Relaxed structures from a DFT study of an O vacancy near the interface of nitrided SiO2 on the polar faces of 4H-SiC

They can include metastable forms and reference structures, such as a clean host or a free molecule. Learned potentials proposed many of the starting structures, and made any amorphous part.

A reaction's end (C83H5N13O61Si122), relaxed in r2SCAN:
284
Lattice="11.0972 0 0 -0.4268 11.089 0 -0.4669 -0.38 26.8402" pbc="T T T"
C 7.984 0.697 0.54
C 2.024 2.054 0.717
C 3.283 7.287 0.703
C 0.204 7.944 0.699
C 10.125 2.937 0.801
C 6.337 6.511 0.764
N 5.002 1.37 0.931
C 1.21 5.053 0.869
N 8.372 8.779 0.897
N 5.402 9.56 0.875
N 2.446 10.243 0.947
N 10.54 10.965 0.903
N 7.091 3.602 0.978
N 4.19 4.278 0.98
N 9.245 5.819 1.017
Si 9.725 1.13 1.311
Si 5.024 7.847 1.291
Si 1.99 8.545 1.344
Si 10.043 9.283 1.307
Si 7.101 10.001 1.26
Si 1.574 0.319 1.365
Si 6.678 1.895 1.355
Si 3.754 2.582 1.37
Si 0.76 3.326 1.431
Si 8.773 4.13 1.44
Si 5.838 4.771 1.443
Si 2.941 5.509 1.432
Si 8.045 7.07 1.415
Si 4.136 10.751 1.369
Si -0.163 6.244 1.476
C 9.68 1.125 3.218
C 6.707 1.847 3.248
C 4.99 7.764 3.208
C 1.989 8.489 3.24
C 10.122 9.231 3.22
C 7.126 10.021 3.192
C 1.575 0.37 3.256
C 3.71 2.582 3.267
C 0.742 3.325 3.299
C 8.828 4.079 3.308
C 5.853 4.819 3.31
C 2.879 5.556 3.301
C -0.123 6.278 3.327
C 7.977 7.048 3.289
C 4.139 10.724 3.257
Si 6.274 0.131 3.886
Si 3.284 0.86 3.899
Si 0.296 1.595 3.892
Si 8.404 2.343 3.897
Si 5.424 3.079 3.906
Si 2.45 3.819 3.92
Si 10.544 4.551 3.932
Si 7.553 5.319 3.932
Si 4.58 6.053 3.914
Si 1.587 6.777 3.917
Si 9.687 7.529 3.916
Si 6.696 8.289 3.869
Si 3.707 8.997 3.873
Si 0.718 9.73 3.883
Si 8.834 10.479 3.854
C 6.273 0.125 5.789
C 3.287 0.861 5.795
C 0.297 1.595 5.785
C 8.409 2.338 5.792
C 5.429 3.08 5.797
C 2.444 3.822 5.805
C 10.545 4.556 5.812
C 7.555 5.312 5.813
C 4.577 6.05 5.803
C 1.584 6.778 5.809
C 9.686 7.525 5.803
C 6.693 8.27 5.78
C 3.708 8.991 5.782
C 0.724 9.725 5.782
C 8.833 10.469 5.763
Si 1.578 0.358 6.407
Si 9.687 1.098 6.403
Si 6.704 1.847 6.425
Si 3.724 2.587 6.419
Si 0.732 3.322 6.418
Si 8.83 4.071 6.417
Si 5.849 4.81 6.43
Si 2.873 5.55 6.424
Si -0.132 6.29 6.422
Si 7.977 7.036 6.429
Si 4.992 7.771 6.426
Si 2.005 8.5 6.429
Si 10.114 9.246 6.42
Si 7.126 9.986 6.414
Si 4.138 10.716 6.419
C 1.581 0.352 8.289
C 9.687 1.091 8.285
C 6.704 1.848 8.317
C 3.73 2.589 8.299
C 0.732 3.322 8.301
C 8.825 4.073 8.292
C 5.846 4.806 8.321
C 2.875 5.547 8.305
C -0.137 6.292 8.302
C 7.98 7.028 8.325
C 4.991 7.763 8.319
C 2.003 8.496 8.329
C 10.117 9.246 8.316
C 7.125 9.98 8.311
C 4.137 10.713 8.318
Si -0.119 -0.119 8.946
Si 7.985 0.614 8.946
Si 4.994 1.352 8.948
Si 2.031 2.065 8.9
Si 10.089 2.823 8.883
Si 7.13 3.577 8.95
Si 1.161 5.079 8.904
Si 4.142 4.312 8.958
Si 9.264 5.785 8.952
Si 6.271 6.532 8.955
Si 3.286 7.265 8.965
Si 0.289 8.006 8.962
Si 8.41 8.756 8.951
Si 5.418 9.481 8.955
Si 2.427 10.221 8.962
C 10.082 2.819 10.736
C 7.987 0.616 10.846
C 4.989 1.35 10.843
C 2.042 2.054 10.763
C 7.137 3.579 10.848
C 1.163 5.088 10.767
C 8.413 8.76 10.847
C -0.112 -0.112 10.854
C 4.146 4.313 10.868
C 9.267 5.773 10.863
C 6.274 6.529 10.851
C 3.278 7.254 10.873
C 0.277 7.998 10.872
C 5.413 9.47 10.858
C 2.42 10.213 10.874
Si 0.728 3.318 11.173
Si 1.588 0.379 11.514
Si 9.705 1.13 11.459
Si 6.699 1.856 11.457
Si 3.704 2.585 11.476
Si 8.859 4.03 11.483
Si 5.865 4.806 11.492
Si 2.844 5.524 11.503
Si -0.123 6.256 11.507
Si 7.988 7.027 11.456
Si 4.985 7.737 11.503
Si 1.982 8.478 11.498
Si 10.117 9.264 11.487
Si 7.12 9.982 11.471
Si 4.136 10.711 11.472
C 0.727 3.311 12.899
C 6.664 1.858 13.317
C 7.998 7.035 13.322
C 9.73 1.147 13.355
C 3.687 2.598 13.389
C 8.891 4.001 13.432
C 5.905 4.817 13.406
C 2.825 5.487 13.444
C 4.969 7.709 13.425
C 1.966 8.467 13.384
C 10.116 9.291 13.397
C 7.112 9.992 13.361
C 4.128 10.693 13.364
C 1.595 0.4 13.508
C -0.13 6.23 13.463
Si 0.359 1.816 13.918
Si 2.211 3.719 13.908
Si -0.379 4.359 13.935
Si 3.682 8.966 13.938
Si 6.241 0.139 13.954
Si 3.336 0.875 14.026
Si 8.376 2.273 14.048
Si 5.423 3.113 13.999
Si 7.661 5.308 13.956
Si 9.678 7.565 13.969
Si 6.699 8.246 13.991
Si 8.816 10.535 13.96
Si 4.554 5.951 14.063
Si 1.566 6.716 14.097
Si 0.719 9.729 14.081
C 0.741 3.279 15.222
H 6.705 8.238 15.472
O 7.948 5.443 15.575
O 3.491 8.94 15.563
O 8.582 10.781 15.593
N 6.31 0.418 15.692
O 3.65 0.974 15.652
O 4.567 5.684 15.707
N 9.505 7.774 15.679
N 5.419 3.107 15.768
N 0.738 9.424 15.831
N 1.64 6.792 15.876
Si 7.957 0.901 16.048
Si 5.075 1.466 16.307
H 0.739 3.253 16.311
Si 2.137 8.436 16.302
Si 8.997 6.32 16.445
Si 5.037 4.508 16.742
O 10.373 5.448 16.704
Si -0.622 8.774 16.709
Si 0.623 6.261 17.194
O 7.948 1.107 17.647
O 6.138 5.189 17.734
O 0.034 7.688 17.737
O 3.927 3.948 17.825
O 8.259 6.765 17.78
O 2.594 8.424 17.828
O 9.741 9.681 17.828
O 4.926 1.535 17.925
H 10.034 3.424 18.086
H 10.241 2.758 18.339
Si 6.885 6.385 18.527
O 1.169 5.673 18.626
O 5.98 7.727 18.619
Si 4.001 2.61 18.749
O 0.32 0.644 18.755
O 2.518 2.007 18.927
Si 7.63 0.52 19.129
O 6.083 10.415 19.157
Si 10.004 10.513 19.182
Si 2.499 8.877 19.359
O 2.09 10.438 19.377
Si 1.736 0.756 19.535
Si 5.585 8.927 19.641
O 9.008 -0.084 19.684
O 4.001 8.849 19.944
O 7.424 5.886 19.962
Si 0.692 6.408 20.037
O 7.37 1.812 20.067
O 10.147 6.261 20.122
O 1.466 7.862 20.109
O 4.594 2.836 20.224
O -0.427 9.864 20.55
Si 8.806 5.559 20.746
O 8.916 3.929 20.82
O 6.292 8.548 21.037
O 1.408 0.904 21.128
Si 7.897 2.753 21.291
O 1.188 5.674 21.4
Si 5.122 2.651 21.737
Si 0.197 10.726 21.805
O 6.536 3.433 21.874
O 5.454 1.111 22.141
O 7.663 10.447 22.106
O 8.591 6.122 22.235
Si 6.646 9.247 22.431
O 8.62 1.874 22.451
O 10.544 0.138 22.768
O 3.987 3.139 22.762
O 1.248 9.942 22.764
Si 8.976 0.38 22.971
Si 1.29 5.792 23.004
O 5.349 9.84 23.188
O 2.353 6.924 23.447
O 7.338 8.175 23.378
Si 5.29 0.253 23.504
Si 7.729 6.627 23.482
O 1.825 4.379 23.551
O 6.394 5.729 23.67
O -0.098 6.14 23.744
O 3.726 0.224 23.828
Si 3.183 3.679 24.045
Si 2.031 10.375 24.126
O 8.613 0.039 24.532
O 4.589 7.341 24.71
O 6.131 0.87 24.769
O 4.192 4.705 24.785
Si 5.295 5.883 24.835
O 8.631 6.577 24.806
Si 2.988 7.539 24.792
O 2.558 9.074 24.904
O 1.512 0.15 25.104
O 2.653 2.547 25.075
Si 10.113 6.066 25.097
O -0.052 2.18 25.213
O 8.264 2.374 25.348
Si 7.595 0.87 25.499
O 9.956 4.482 25.461
Si 1.425 1.663 25.679
Si 9.727 2.921 25.823
O 2.518 6.722 26.123
O -0.294 7.147 26.129
O 6.13 5.869 26.213
H 0.784 4.682 26.619

A reaction's end (C83H5N13O61Si122), relaxed in r2SCAN:
284
Lattice="11.0972 0 0 -0.4268 11.089 0 -0.4669 -0.38 26.8402" pbc="T T T"
C 8.002 0.72 0.532
C 2.044 2.07 0.714
C 3.304 7.301 0.684
C 0.223 7.959 0.667
C 10.147 2.948 0.791
C 6.354 6.531 0.75
N 5.02 1.396 0.918
C 1.237 5.073 0.867
N 8.389 8.804 0.875
N 5.42 9.585 0.857
N 2.465 10.267 0.936
N 10.559 10.987 0.891
N 7.111 3.627 0.96
N 4.209 4.302 0.97
N 9.269 5.839 0.992
Si 7.118 10.027 1.242
Si 9.743 1.149 1.303
Si 6.697 1.922 1.34
Si 5.042 7.872 1.272
Si 2.009 8.567 1.316
Si 10.061 9.304 1.283
Si 1.592 0.339 1.36
Si 3.773 2.606 1.358
Si 0.781 3.347 1.421
Si 8.795 4.152 1.417
Si 5.858 4.795 1.431
Si 2.963 5.532 1.426
Si 8.065 7.093 1.39
Si 4.154 10.777 1.354
Si -0.141 6.266 1.457
C 1.591 0.4 3.247
C 9.697 1.156 3.207
C 6.724 1.881 3.233
C 5.006 7.798 3.189
C 2.005 8.52 3.217
C 10.139 9.262 3.199
C 7.142 10.053 3.174
C 4.155 10.758 3.242
C 3.726 2.615 3.254
C 0.759 3.356 3.287
C 8.846 4.111 3.287
C 5.87 4.851 3.296
C 2.898 5.588 3.291
C -0.105 6.312 3.308
C 7.994 7.08 3.266
Si 6.712 8.323 3.848
Si 8.85 10.511 3.837
Si 6.29 0.166 3.869
Si 3.3 0.894 3.886
Si 0.312 1.629 3.879
Si 8.42 2.378 3.88
Si 5.44 3.114 3.892
Si 2.467 3.854 3.907
Si 10.561 4.586 3.913
Si 7.571 5.353 3.911
Si 4.598 6.089 3.898
Si 1.605 6.812 3.899
Si 9.703 7.564 3.895
Si 3.722 9.031 3.854
Si 0.734 9.761 3.865
C 8.847 10.512 5.745
C 6.286 0.17 5.772
C 3.3 0.905 5.781
C 0.311 1.639 5.771
C 8.423 2.384 5.774
C 5.443 3.126 5.781
C 2.459 3.867 5.79
C 10.56 4.602 5.792
C 7.569 5.358 5.792
C 4.591 6.097 5.785
C 1.599 6.824 5.789
C 9.699 7.571 5.782
C 6.705 8.316 5.758
C 3.721 9.037 5.764
C 0.738 9.768 5.765
Si 1.591 0.403 6.392
Si 9.7 1.143 6.385
Si 6.717 1.893 6.406
Si 3.738 2.634 6.403
Si 0.746 3.369 6.399
Si 8.844 4.119 6.395
Si 5.863 4.859 6.41
Si 2.887 5.598 6.406
Si -0.116 6.339 6.399
Si 7.988 7.086 6.405
Si 5.005 7.819 6.407
Si 2.018 8.547 6.413
Si 10.128 9.292 6.402
Si 7.139 10.033 6.396
Si 4.152 10.762 6.404
C 1.592 0.406 8.275
C 9.698 1.146 8.265
C 6.714 1.904 8.297
C 3.74 2.645 8.282
C 0.745 3.379 8.281
C 8.837 4.133 8.268
C 5.855 4.865 8.298
C 2.886 5.605 8.287
C -0.123 6.354 8.276
C 7.987 7.091 8.298
C 5 7.821 8.302
C 2.015 8.555 8.314
C 10.128 9.304 8.299
C 7.135 10.037 8.293
C 4.148 10.768 8.303
Si -0.109 -0.061 8.931
Si 7.995 0.673 8.926
Si 5.004 1.409 8.93
Si 2.042 2.122 8.882
Si 10.102 2.881 8.857
Si 7.138 3.638 8.92
Si 4.152 4.37 8.938
Si 1.171 5.139 8.882
Si 9.276 5.855 8.915
Si 6.279 6.592 8.934
Si 0.3 8.068 8.945
Si 8.42 8.818 8.932
Si 5.429 9.539 8.941
Si 3.296 7.324 8.95
Si 2.439 10.279 8.951
C 2.049 2.118 10.745
C 10.092 2.887 10.707
C 1.169 5.158 10.745
C -0.105 -0.044 10.842
C 7.994 0.687 10.826
C 4.996 1.416 10.826
C 7.143 3.653 10.812
C 4.151 4.379 10.848
C 9.278 5.866 10.81
C 6.279 6.598 10.832
C 8.421 8.834 10.829
C 5.421 9.536 10.845
C 3.285 7.322 10.86
C 0.286 8.074 10.858
C 2.431 10.28 10.867
Si 0.737 3.385 11.147
Si 9.713 1.199 11.44
Si 6.702 1.93 11.424
Si 8.873 4.133 11.405
Si 7.995 7.104 11.429
Si 1.596 0.446 11.505
Si 3.709 2.651 11.457
Si 5.869 4.875 11.468
Si 2.848 5.592 11.484
Si -0.117 6.333 11.479
Si 4.99 7.804 11.493
Si 1.991 8.549 11.492
Si 10.123 9.335 11.482
Si 7.128 10.054 11.454
Si 4.148 10.778 11.467
C 0.736 3.381 12.873
C 6.68 1.951 13.287
C 8.91 4.141 13.297
C 7.998 7.121 13.297
C 7.119 10.071 13.343
C 9.725 1.234 13.353
C 3.69 2.668 13.37
C 5.904 4.891 13.384
C 2.825 5.559 13.422
C -0.127 6.316 13.437
C 4.969 7.779 13.421
C 1.972 8.543 13.381
C 10.112 9.374 13.398
C 4.152 10.771 13.364
C 1.596 0.471 13.505
Si 6.285 0.236 13.943
Si 0.36 1.897 13.906
Si 8.398 2.456 13.881
Si 2.212 3.794 13.887
Si -0.378 4.448 13.881
Si 7.663 5.392 13.907
Si 3.687 9.041 13.947
Si 3.343 0.944 14.01
Si 5.425 3.188 13.98
Si 9.674 7.642 13.963
Si 6.7 8.324 13.97
Si 8.8 10.621 13.965
Si 4.55 6.016 14.055
Si 1.567 6.787 14.082
Si 0.719 9.796 14.088
C 0.726 3.365 15.194
H 8.379 2.545 15.344
O 7.937 5.495 15.529
H 6.715 8.321 15.453
O 3.659 1.031 15.634
O 3.48 8.983 15.574
O 8.563 10.787 15.602
N 6.341 0.507 15.671
N 5.399 3.161 15.744
O 4.531 5.717 15.696
N 9.486 7.826 15.679
N 0.732 9.466 15.841
N 1.621 6.831 15.864
Si 5.083 1.525 16.283
H 0.712 3.343 16.284
Si 2.13 8.468 16.32
Si 8.954 6.373 16.438
Si 7.847 0.453 16.518
Si 4.991 4.532 16.732
O 10.321 5.485 16.698
Si -0.631 8.811 16.716
H 8.386 1.73 17.003
Si 0.59 6.277 17.168
O 6.088 5.211 17.719
O 0.017 7.703 17.727
O 3.9 3.928 17.823
O 8.175 6.817 17.759
O 4.948 1.544 17.902
O 2.586 8.427 17.853
O 9.748 9.704 17.863
O 7.026 10.796 17.88
O 1.135 5.64 18.581
Si 6.863 6.343 18.568
Si 3.99 2.578 18.739
O 0.292 0.626 18.857
O 2.523 1.933 18.93
O 5.95 7.646 18.877
Si 10.004 10.463 19.264
Si 7.495 0.084 19.442
Si 2.412 8.792 19.407
O 2.096 10.38 19.442
Si 1.738 0.707 19.591
O 9.017 -0.223 19.872
O 7.446 5.705 19.922
O 7.357 1.632 19.953
Si 0.649 6.312 20.018
Si 5.425 8.638 20.046
O 5.899 10.192 19.98
O 10.119 6.107 20.123
O 1.319 7.801 20.086
O 3.825 8.565 20.14
O 4.571 2.775 20.223
O -0.369 9.796 20.589
O 8.923 3.76 20.805
Si 8.793 5.395 20.756
O 1.425 0.857 21.192
Si 7.882 2.568 21.203
O 1.204 5.599 21.371
O 6.046 8.121 21.444
Si 5.118 2.571 21.725
O 6.558 3.307 21.795
Si 0.219 10.662 21.853
O 5.442 1.034 22.156
O 8.548 6.012 22.226
O 7.684 10.132 22.172
O 8.544 1.634 22.352
Si 6.596 9.038 22.653
O 10.528 0.014 22.801
O 4.019 3.104 22.765
O 1.279 9.89 22.806
Si 8.944 0.184 22.954
Si 1.305 5.747 22.975
O 2.356 6.889 23.422
O 5.388 9.816 23.38
O 1.838 4.338 23.534
Si 7.729 6.466 23.527
Si 5.302 0.24 23.562
O 7.338 8.023 23.625
O 6.39 5.567 23.678
O -0.085 6.11 23.71
O 3.737 0.203 23.87
Si 3.189 3.631 24.037
Si 2.061 10.331 24.163
O 8.554 -0.035 24.529
O 4.605 7.27 24.642
O 6.127 0.939 24.791
O 4.176 4.648 24.812
Si 5.292 5.81 24.828
O 8.646 6.354 24.83
Si 3.011 7.489 24.764
O 2.607 9.026 24.917
O 2.657 2.494 25.054
Si 10.172 6.005 25.091
O 1.538 0.088 25.15
O -0.041 2.084 25.201
O 8.319 2.354 25.307
Si 7.605 0.876 25.49
O 10.107 4.422 25.465
Si 1.442 1.616 25.682
Si 9.777 2.88 25.811
O 2.552 6.688 26.108
O -0.282 7.145 26.095
O 6.128 5.859 26.203
H 0.825 4.695 26.619

A reaction's end (C83H5N13O61Si122), relaxed in r2SCAN:
284
Lattice="11.0972 0 0 -0.4268 11.089 0 -0.4669 -0.38 26.8402" pbc="T T T"
C 7.984 0.697 0.54
C 2.024 2.054 0.716
C 3.282 7.287 0.702
C 0.204 7.944 0.699
C 10.125 2.937 0.8
C 6.337 6.511 0.764
N 5.002 1.37 0.931
C 1.21 5.053 0.869
N 8.372 8.779 0.896
N 5.402 9.56 0.874
N 2.446 10.243 0.947
N 10.54 10.965 0.903
N 7.091 3.602 0.978
N 4.19 4.278 0.98
N 9.245 5.819 1.016
Si 9.725 1.13 1.31
Si 5.024 7.847 1.29
Si 1.99 8.545 1.343
Si 10.042 9.283 1.306
Si 7.101 10.001 1.259
Si 1.573 0.319 1.365
Si 6.678 1.895 1.355
Si 3.754 2.582 1.369
Si 0.76 3.326 1.431
Si 8.772 4.13 1.44
Si 5.838 4.771 1.443
Si 2.94 5.509 1.431
Si 8.045 7.07 1.415
Si 4.135 10.751 1.369
Si -0.163 6.244 1.475
C 9.68 1.125 3.218
C 6.707 1.847 3.248
C 4.99 7.764 3.208
C 1.989 8.489 3.24
C 10.122 9.231 3.22
C 7.126 10.021 3.192
C 1.574 0.37 3.256
C 3.709 2.582 3.266
C 0.742 3.325 3.299
C 8.827 4.079 3.308
C 5.853 4.819 3.31
C 2.878 5.556 3.301
C -0.123 6.278 3.326
C 7.977 7.048 3.289
C 4.138 10.724 3.257
Si 6.273 0.131 3.886
Si 3.283 0.86 3.899
Si 0.296 1.596 3.891
Si 8.404 2.343 3.897
Si 5.423 3.08 3.906
Si 2.45 3.819 3.92
Si 10.544 4.551 3.931
Si 7.553 5.319 3.931
Si 4.58 6.053 3.913
Si 1.587 6.777 3.917
Si 9.687 7.529 3.916
Si 6.696 8.289 3.869
Si 3.707 8.997 3.873
Si 0.718 9.73 3.882
Si 8.834 10.479 3.854
C 6.273 0.126 5.789
C 3.287 0.861 5.795
C 0.297 1.595 5.785
C 8.409 2.338 5.792
C 5.429 3.08 5.797
C 2.444 3.822 5.805
C 10.545 4.556 5.811
C 7.555 5.312 5.813
C 4.577 6.05 5.802
C 1.584 6.778 5.808
C 9.686 7.525 5.803
C 6.693 8.27 5.78
C 3.708 8.991 5.781
C 0.724 9.725 5.782
C 8.833 10.469 5.763
Si 1.578 0.358 6.406
Si 9.687 1.098 6.403
Si 6.704 1.847 6.425
Si 3.724 2.587 6.419
Si 0.732 3.322 6.418
Si 8.83 4.071 6.417
Si 5.849 4.81 6.43
Si 2.873 5.55 6.424
Si -0.132 6.29 6.422
Si 7.977 7.036 6.429
Si 4.992 7.771 6.425
Si 2.005 8.5 6.429
Si 10.114 9.246 6.42
Si 7.126 9.986 6.414
Si 4.138 10.716 6.419
C 1.581 0.352 8.289
C 9.687 1.091 8.285
C 6.704 1.848 8.317
C 3.729 2.589 8.299
C 0.732 3.322 8.301
C 8.825 4.073 8.291
C 5.846 4.806 8.321
C 2.875 5.547 8.305
C -0.137 6.292 8.301
C 7.98 7.028 8.325
C 4.99 7.763 8.319
C 2.003 8.496 8.329
C 10.116 9.246 8.316
C 7.125 9.98 8.31
C 4.137 10.713 8.318
Si -0.119 -0.119 8.946
Si 7.984 0.614 8.946
Si 4.994 1.352 8.948
Si 2.031 2.065 8.899
Si 10.089 2.823 8.883
Si 7.13 3.577 8.95
Si 1.161 5.079 8.903
Si 4.142 4.312 8.958
Si 9.264 5.784 8.952
Si 6.27 6.532 8.954
Si 3.285 7.265 8.965
Si 0.289 8.006 8.961
Si 8.41 8.756 8.951
Si 5.418 9.481 8.955
Si 2.427 10.221 8.962
C 10.082 2.819 10.736
C 7.987 0.616 10.845
C 4.989 1.35 10.843
C 2.042 2.054 10.763
C 7.137 3.579 10.847
C 1.163 5.088 10.767
C 8.413 8.76 10.847
C -0.112 -0.112 10.854
C 4.146 4.313 10.868
C 9.267 5.773 10.863
C 6.274 6.529 10.851
C 3.278 7.255 10.873
C 0.276 7.998 10.872
C 5.413 9.47 10.857
C 2.42 10.213 10.874
Si 0.728 3.318 11.173
Si 1.588 0.379 11.514
Si 9.705 1.13 11.46
Si 6.698 1.856 11.457
Si 3.703 2.585 11.476
Si 8.859 4.03 11.483
Si 5.865 4.806 11.492
Si 2.843 5.524 11.503
Si -0.124 6.256 11.506
Si 7.988 7.027 11.456
Si 4.985 7.737 11.503
Si 1.982 8.478 11.498
Si 10.117 9.264 11.487
Si 7.12 9.982 11.471
Si 4.136 10.711 11.472
C 0.727 3.311 12.899
C 6.664 1.859 13.316
C 7.998 7.035 13.322
C 9.73 1.147 13.356
C 3.687 2.598 13.389
C 8.891 4.001 13.431
C 5.905 4.817 13.406
C 2.825 5.487 13.444
C 4.968 7.709 13.425
C 1.966 8.467 13.384
C 10.116 9.291 13.396
C 7.112 9.992 13.361
C 4.128 10.693 13.364
C 1.595 0.4 13.508
C -0.13 6.23 13.463
Si 0.359 1.816 13.918
Si 2.21 3.719 13.908
Si -0.38 4.359 13.935
Si 3.682 8.966 13.938
Si 6.241 0.139 13.954
Si 3.336 0.875 14.027
Si 8.375 2.274 14.048
Si 5.423 3.113 13.999
Si 7.661 5.308 13.956
Si 9.678 7.565 13.969
Si 6.699 8.246 13.99
Si 8.815 10.534 13.96
Si 4.554 5.951 14.063
Si 1.566 6.716 14.097
Si 0.719 9.729 14.081
C 0.741 3.279 15.222
H 6.705 8.238 15.472
O 7.948 5.442 15.575
O 3.49 8.94 15.563
O 8.582 10.779 15.593
N 6.311 0.418 15.692
O 3.65 0.974 15.652
O 4.567 5.684 15.707
N 9.505 7.773 15.679
N 5.419 3.107 15.767
N 0.737 9.424 15.831
N 1.641 6.793 15.876
Si 7.958 0.901 16.048
Si 5.075 1.466 16.307
H 0.739 3.253 16.31
Si 2.136 8.437 16.302
Si 8.997 6.319 16.445
Si 5.037 4.508 16.742
O 10.374 5.447 16.704
Si -0.623 8.774 16.709
Si 0.623 6.262 17.195
O 7.949 1.107 17.647
O 6.139 5.188 17.734
O 0.033 7.688 17.738
O 3.928 3.948 17.825
O 8.261 6.763 17.781
O 2.592 8.427 17.828
O 9.738 9.68 17.828
O 4.926 1.535 17.925
H 10.039 3.428 18.087
H 10.237 2.768 18.359
Si 6.886 6.383 18.527
O 1.17 5.673 18.626
O 5.983 7.727 18.619
Si 4.002 2.61 18.749
O 0.324 0.641 18.752
O 2.519 2.008 18.929
Si 7.632 0.521 19.13
O 6.087 10.414 19.16
Si 10.005 10.513 19.181
Si 2.5 8.877 19.36
O 2.094 10.439 19.384
Si 1.737 0.756 19.537
Si 5.588 8.925 19.642
O 9.012 -0.079 19.685
O 4.003 8.846 19.943
O 7.424 5.883 19.961
Si 0.693 6.408 20.037
O 7.371 1.814 20.067
O 10.148 6.261 20.122
O 1.467 7.861 20.11
O 4.596 2.837 20.224
O -0.426 9.863 20.548
Si 8.807 5.559 20.747
O 8.917 3.93 20.825
O 6.292 8.545 21.038
O 1.403 0.906 21.128
Si 7.898 2.753 21.293
O 1.188 5.674 21.399
Si 5.122 2.651 21.737
Si 0.196 10.725 21.805
O 6.536 3.433 21.876
O 5.453 1.111 22.14
O 7.66 10.448 22.106
O 8.59 6.128 22.234
Si 6.644 9.246 22.432
O 8.621 1.873 22.452
O 10.542 0.135 22.768
O 3.987 3.14 22.762
O 1.249 9.943 22.763
Si 8.976 0.379 22.971
Si 1.29 5.792 23.004
O 5.346 9.839 23.186
O 2.353 6.924 23.447
O 7.336 8.177 23.381
Si 5.29 0.252 23.504
Si 7.729 6.629 23.482
O 1.824 4.379 23.552
O 6.394 5.73 23.669
O -0.099 6.14 23.743
O 3.726 0.225 23.829
Si 3.183 3.679 24.045
Si 2.031 10.375 24.125
O 8.612 0.037 24.532
O 4.588 7.341 24.71
O 6.131 0.868 24.768
O 4.192 4.705 24.784
Si 5.295 5.883 24.834
O 8.63 6.577 24.806
Si 2.988 7.539 24.792
O 2.557 9.074 24.903
O 1.511 0.15 25.103
O 2.653 2.547 25.074
Si 10.113 6.065 25.097
O -0.052 2.18 25.213
O 8.264 2.373 25.348
Si 7.595 0.869 25.499
O 9.955 4.482 25.46
Si 1.424 1.663 25.678
Si 9.727 2.921 25.823
O 2.518 6.722 26.123
O -0.294 7.146 26.129
O 6.13 5.869 26.212
H 0.784 4.682 26.618
